Relaxed point defects in Sb16Se21S3 (P-1)

Each is one defect in a periodic cell, named by the atoms that it adds and removes. Nearby atoms may have rearranged, and its site needn't be the most stable one. Unless it was free, the lattice is the bulk crystal's, which may come from another functional.

One interstitial Ni atom (NiS6Sb32Se42, charge +4), relaxed in HSE06:
81
Lattice="14.0461 -0.0598 -0.0015 -5.0119 13.1232 -0.0068 4.5357 6.5214 11.9805" pbc="T T T"
Sb 10.412 1.293 0.4
Sb -1.417 4.716 0.411
Sb 3.142 11.086 0.395
S 2.861 1.804 0.472
Sb 0.775 7.827 0.467
Se 5.14 4.874 0.593
Se 7.361 8.132 0.736
Se 9.697 11.486 0.718
Sb 2.708 4.161 1.011
Se 3.167 13.541 1.543
Se 10.449 3.693 1.554
Se -1.508 7.077 1.626
Se 0.907 10.224 1.571
Sb 14.213 1.045 1.764
Sb 4.702 7.697 1.815
Sb 7.125 10.791 1.766
Se 4.425 10.262 2.539
Se 6.722 13.53 2.507
Se 13.944 3.781 2.582
Se 2.031 6.901 2.635
Ni 2.061 4.592 3.26
Se 7.984 5.256 3.403
Se -1.447 11.929 3.422
Se 5.776 1.977 3.537
S 10.273 8.601 3.645
Se 2.192 2.492 4.247
Sb 8.354 2.639 4.243
Se 4.079 5.153 4.302
Sb 10.626 5.995 4.323
Sb 12.746 9.157 4.276
Sb 1.184 12.438 4.251
Se 6.746 8.613 4.476
Se 9.041 11.913 4.505
Se 1.464 9.725 5.343
Se 3.841 13.053 5.328
Se 11.039 3.336 5.375
S 12.974 6.691 5.494
Sb 6.986 6.229 5.554
Sb 8.968 9.496 5.581
Sb 11.36 12.48 5.578
Sb -0.629 16.039 5.569
Sb 4.488 10.136 6.38
Sb 6.864 13.429 6.38
Sb 14.134 3.559 6.481
Sb 2.305 6.803 6.479
S 0.427 12.971 6.523
Se 9.434 6.594 6.579
Se 11.888 10.062 6.585
Se 2.509 16.324 6.619
Se 6.742 11.035 7.526
Se 16.384 4.349 7.632
Se 4.496 7.727 7.551
Sb 2.898 13.644 7.634
Se 9.088 14.309 7.551
Sb 0.765 10.573 7.652
Sb 5.074 16.855 7.716
Sb 12.559 7.01 7.88
S 3.201 11.051 8.329
Se 15.01 7.674 8.536
Se 5.504 14.311 8.467
Se 7.786 17.595 8.548
Se 9.252 9.328 9.473
Se 11.525 12.657 9.537
Se 6.924 6.066 9.591
Se -0.392 15.981 9.606
Sb 6.598 8.692 10.1
Sb 9.008 11.983 10.08
Sb 11.054 15.41 10.388
Sb -0.754 18.624 10.356
Se 10.513 6.005 10.46
Se 12.799 9.286 10.465
Se 15.048 12.617 10.474
Se 3.207 15.908 10.518
Se 6.084 11.53 10.992
Se 3.938 8.257 11.378
Se 8.352 14.704 11.441
S 10.824 17.882 11.511
Sb 10.603 8.379 11.608
Sb 12.872 11.676 11.588
Sb 3.308 18.26 11.641
Sb 14.99 15.019 11.675

One interstitial Ni atom (NiS6Sb32Se42, charge +3, atomic moments summing to 1 μB), relaxed in HSE06:
81
Lattice="14.0461 -0.0598 -0.0015 -5.0119 13.1232 -0.0068 4.5357 6.5214 11.9805" pbc="T T T"
Sb 10.232 1.491 0.226
Sb -1.447 4.777 0.332
Sb 0.969 7.899 0.389
Sb 3.218 11.21 0.354
S 3.095 1.66 0.619
Se 5.21 4.98 0.678
Se 7.504 8.284 0.723
Se 9.945 11.533 0.789
Se 10.365 3.786 1.474
Se 1.025 10.329 1.507
Se -1.329 7.127 1.584
Se 3.183 13.61 1.551
Sb 13.815 1.472 1.699
Sb 2.694 4.442 1.696
Sb 7.115 10.899 1.744
Sb 4.851 7.714 1.778
Ni -3.082 13.415 2.2
Se 13.839 3.878 2.541
Se 2.229 7.001 2.52
Se 4.521 10.366 2.491
Se 6.569 13.656 2.462
Se 5.725 1.891 3.368
Se -1.571 11.821 3.398
Se 7.94 5.262 3.479
S 10.24 8.41 3.66
Sb 8.265 2.591 4.204
Sb 1.154 12.327 4.247
Se -2.954 14.921 4.175
Sb 10.484 5.82 4.297
Sb 12.72 8.839 4.331
Se 4.423 5.206 4.506
Se 6.698 8.551 4.46
Se 8.953 11.741 4.483
Se 10.928 3.112 5.338
Se 1.466 9.654 5.288
Se 3.741 12.976 5.261
S 13.096 6.508 5.417
Sb 11.194 12.621 5.536
Sb -0.392 15.886 5.505
Sb 6.658 6.154 5.596
Sb 8.968 9.333 5.617
Sb 2.278 6.715 6.413
Sb 4.514 10.029 6.399
Sb 6.811 13.242 6.417
Sb 9.038 16.538 6.388
S 0.322 12.927 6.454
Se 2.224 16.273 6.508
Se 9.641 6.418 6.643
Se 11.965 9.744 6.625
Se 9.071 14.161 7.498
Se 16.269 4.25 7.562
Se 4.467 7.628 7.571
Sb 0.66 10.309 7.633
Se 6.741 10.864 7.596
Sb 2.773 13.459 7.596
Sb 12.305 7.077 7.67
Sb 5.19 16.772 7.721
S 3.154 10.969 8.302
Se 14.951 7.626 8.44
Se 7.699 17.493 8.42
Se 5.45 14.158 8.455
Se 7.084 6.124 9.529
Se 11.489 12.765 9.531
Se 9.265 9.427 9.559
Se -0.226 16.125 9.639
Sb 8.943 12.162 10.283
Se 10.623 6.123 10.447
Sb 6.767 8.78 10.371
Se 15.065 12.716 10.431
Sb 11.199 15.584 10.375
Sb -0.443 18.728 10.382
Se 12.794 9.402 10.469
Se 3.317 15.935 10.463
Se 3.833 8.42 11.263
Se 6.225 11.472 11.379
Se 8.494 14.809 11.405
S 10.954 18 11.465
Sb 12.823 11.847 11.571
Sb 3.415 18.325 11.599
Sb 10.543 8.49 11.656
Sb 1.139 15.114 11.697

One interstitial Ni atom (NiS6Sb32Se42, charge +2, atomic moments summing to 1.8 μB), relaxed in HSE06:
81
Lattice="14.0461 -0.0598 -0.0015 -5.0119 13.1232 -0.0068 4.5357 6.5214 11.9805" pbc="T T T"
Sb 10.257 1.442 0.286
Sb -1.462 4.77 0.346
Sb 0.944 7.907 0.38
Sb 3.207 11.199 0.357
S 3.089 1.695 0.611
Se 5.175 4.976 0.67
Se 7.484 8.257 0.702
Se 9.932 11.511 0.757
Se 10.338 3.781 1.47
Se 1.001 10.331 1.499
Se 3.146 13.598 1.537
Se -1.353 7.136 1.557
Sb 2.641 4.464 1.707
Sb 7.12 10.878 1.733
Sb 13.841 1.45 1.77
Sb 4.838 7.708 1.768
Ni -2.987 13.43 2.194
Se 2.205 7.027 2.514
Se 4.512 10.349 2.486
Se 6.552 13.633 2.491
Se 13.806 3.894 2.558
Se 5.761 1.922 3.414
Se -1.535 11.82 3.432
Se 7.957 5.232 3.496
S 10.257 8.412 3.657
Sb 8.312 2.576 4.225
Sb 1.163 12.347 4.242
Sb 10.51 5.811 4.304
Sb 12.751 8.84 4.327
Se -2.855 15.021 4.26
Se 4.42 5.219 4.467
Se 6.717 8.516 4.468
Se 8.989 11.772 4.483
Se 1.48 9.665 5.282
Se 3.768 12.96 5.284
Se 10.991 3.139 5.355
S 13.102 6.512 5.425
Sb -0.541 15.897 5.47
Sb 6.67 6.119 5.609
Sb 8.993 9.33 5.609
Sb 11.233 12.614 5.564
Sb 14.049 3.458 6.413
Sb 2.302 6.722 6.405
Sb 4.508 10.045 6.396
Sb 6.813 13.275 6.409
S 0.345 12.932 6.456
Se 9.652 6.435 6.637
Se 11.966 9.759 6.599
Se 2.389 16.246 6.564
Se 16.313 4.258 7.542
Se 9.071 14.197 7.503
Se 4.487 7.628 7.555
Sb 0.679 10.32 7.628
Se 6.744 10.89 7.573
Sb 2.784 13.494 7.6
Sb 12.342 7.036 7.702
Sb 5.107 16.781 7.699
S 3.157 10.951 8.303
Se 14.972 7.625 8.435
Se 7.712 17.515 8.437
Se 5.446 14.18 8.45
Se 7.046 6.142 9.52
Se 11.47 12.75 9.521
Se 9.237 9.432 9.552
Se -0.253 16.082 9.58
Sb 8.92 12.137 10.268
Sb 11.192 15.535 10.345
Se 10.601 6.129 10.433
Sb 6.708 8.788 10.376
Se 12.782 9.386 10.443
Se 15.043 12.685 10.424
Sb -0.491 18.708 10.383
Se 3.294 15.947 10.455
Se 3.849 8.367 11.317
Se 6.194 11.488 11.382
Se 8.478 14.808 11.399
S 10.938 17.98 11.467
Sb 10.546 8.494 11.632
Sb 12.807 11.81 11.557
Sb 3.382 18.335 11.573
Sb 1.085 15.12 11.657

One interstitial Ni atom (NiS6Sb32Se42, charge +1, atomic moments summing to 1 μB), relaxed in HSE06:
81
Lattice="14.0461 -0.0598 -0.0015 -5.0119 13.1232 -0.0068 4.5357 6.5214 11.9805" pbc="T T T"
Sb 10.422 1.24 0.384
Sb -1.462 4.634 0.361
Sb 0.781 7.891 0.376
Sb 3.145 11.098 0.374
S 2.848 1.496 0.557
Se 5.32 4.915 0.661
Se 7.413 8.135 0.681
Se 9.699 11.416 0.662
Ni 4.522 2.754 1.444
Se 10.394 3.638 1.524
Se 0.9 10.268 1.531
Se 3.134 13.53 1.483
Se -1.446 7.016 1.555
Sb 14.285 0.966 1.743
Sb 7.062 10.819 1.73
Sb 2.293 4.452 1.798
Sb 4.769 7.638 1.777
Se 13.876 3.684 2.509
Se 2.079 6.996 2.526
Se 4.423 10.261 2.5
Se 6.697 13.498 2.488
Se 5.708 2.048 3.453
Se 8.029 5.33 3.49
Se -1.503 11.876 3.511
S 10.306 8.569 3.644
Sb 8.414 2.734 4.216
Sb 1.098 12.402 4.227
Sb 10.683 6.002 4.337
Sb 12.789 9.133 4.296
Se -2.843 15.214 4.446
Se 4.43 5.337 4.495
Se 6.761 8.597 4.458
Se 9.022 11.871 4.471
Se 11.014 3.264 5.329
Se 1.493 9.783 5.284
Se 3.844 13.04 5.291
S 13.133 6.581 5.434
Sb 6.724 6.197 5.59
Sb 9.029 9.428 5.605
Sb 11.23 12.759 5.589
Sb -0.572 16.05 5.559
Sb 14.134 3.515 6.419
Sb 2.348 6.818 6.41
Sb 4.52 10.167 6.391
Sb 6.819 13.384 6.404
S 0.381 13.034 6.463
Se 9.696 6.553 6.634
Se 12.016 9.827 6.64
Se 2.469 16.334 6.551
Se 9.092 14.269 7.546
Se 16.339 4.391 7.599
Se 4.521 7.731 7.555
Sb 0.722 10.457 7.642
Se 6.759 11.004 7.557
Sb 2.844 13.623 7.574
Sb 12.408 7.131 7.694
Sb 5.175 16.897 7.708
S 3.195 11.046 8.307
Se 15.014 7.735 8.428
Se 7.748 17.571 8.449
Se 5.484 14.296 8.46
Se 6.888 6.052 9.51
Se 9.214 9.331 9.488
Se 11.472 12.66 9.506
Se -0.355 15.939 9.526
Sb 6.627 8.719 10.313
Sb 8.903 11.953 10.284
Sb 11.091 15.313 10.318
Sb -0.722 18.582 10.3
Se 10.47 5.992 10.427
Se 12.787 9.327 10.428
Se 15.044 12.582 10.411
Se 3.221 15.909 10.467
Se 3.941 8.184 11.381
Se 6.175 11.43 11.358
Se 8.416 14.677 11.408
Sb 10.617 8.359 11.504
S 10.797 17.89 11.482
Sb 12.77 11.742 11.588
Sb 15.043 14.957 11.584
Sb 3.177 18.332 11.604

One interstitial Ni atom (NiS6Sb32Se42), relaxed in HSE06:
81
Lattice="14.0461 -0.0598 -0.0015 -5.0119 13.1232 -0.0068 4.5357 6.5214 11.9805" pbc="T T T"
Sb 10.401 1.263 0.375
Sb -1.405 4.606 0.41
Sb 0.832 7.855 0.425
Sb 3.111 11.108 0.371
S 2.898 1.522 0.565
Se 9.69 11.407 0.646
Se 5.311 4.866 0.668
Se 7.416 8.137 0.665
Ni 4.493 2.767 1.361
Se 10.387 3.652 1.518
Se 0.874 10.284 1.523
Se 3.155 13.516 1.518
Se -1.419 7 1.582
Sb 7.054 10.814 1.706
Sb 14.275 0.989 1.75
Sb 4.725 7.642 1.786
Sb 2.492 4.313 1.87
Se 13.903 3.634 2.52
Se 2.127 7.008 2.539
Se 4.411 10.264 2.498
Se 6.689 13.493 2.474
Se 5.655 2.075 3.368
Se 8.022 5.342 3.492
Se -1.52 11.877 3.513
S 10.319 8.564 3.663
Sb 8.357 2.741 4.19
Sb 1.073 12.435 4.21
Sb 10.688 5.982 4.34
Sb 12.807 9.137 4.298
Se -2.862 15.204 4.45
Se 4.44 5.351 4.494
Se 6.772 8.598 4.46
Se 9.024 11.86 4.47
Se 10.999 3.256 5.328
Se 1.499 9.804 5.286
Se 3.835 13.042 5.288
S 13.129 6.583 5.452
Sb -0.572 16.047 5.524
Sb 6.727 6.204 5.604
Sb 9.027 9.428 5.611
Sb 11.218 12.756 5.603
Sb 14.114 3.523 6.405
Sb 2.332 6.834 6.395
Sb 4.521 10.174 6.378
Sb 6.808 13.39 6.391
S 0.372 13.052 6.454
Se 2.442 16.339 6.537
Se 9.706 6.552 6.638
Se 12.019 9.825 6.643
Se 4.508 7.739 7.545
Se 9.076 14.277 7.539
Se 16.328 4.4 7.575
Sb 0.71 10.462 7.646
Se 6.757 11.012 7.552
Sb 2.85 13.629 7.574
Sb 12.402 7.143 7.712
Sb 5.166 16.905 7.71
S 3.197 11.054 8.292
Se 15.016 7.743 8.425
Se 7.737 17.57 8.442
Se 5.488 14.293 8.456
Se 6.879 6.076 9.52
Se 9.229 9.32 9.51
Se 11.452 12.659 9.511
Se -0.363 15.942 9.501
Sb 6.643 8.752 10.328
Sb 8.891 11.929 10.296
Sb 11.087 15.317 10.32
Sb -0.716 18.584 10.296
Se 10.438 5.979 10.429
Se 12.806 9.359 10.424
Se 15.059 12.593 10.389
Se 3.209 15.89 10.441
Se 3.947 8.184 11.381
Se 8.41 14.675 11.404
Se 6.236 11.395 11.464
S 10.779 17.895 11.469
Sb 10.577 8.385 11.606
Sb 12.806 11.732 11.557
Sb 15.033 14.961 11.558
Sb 3.195 18.305 11.585
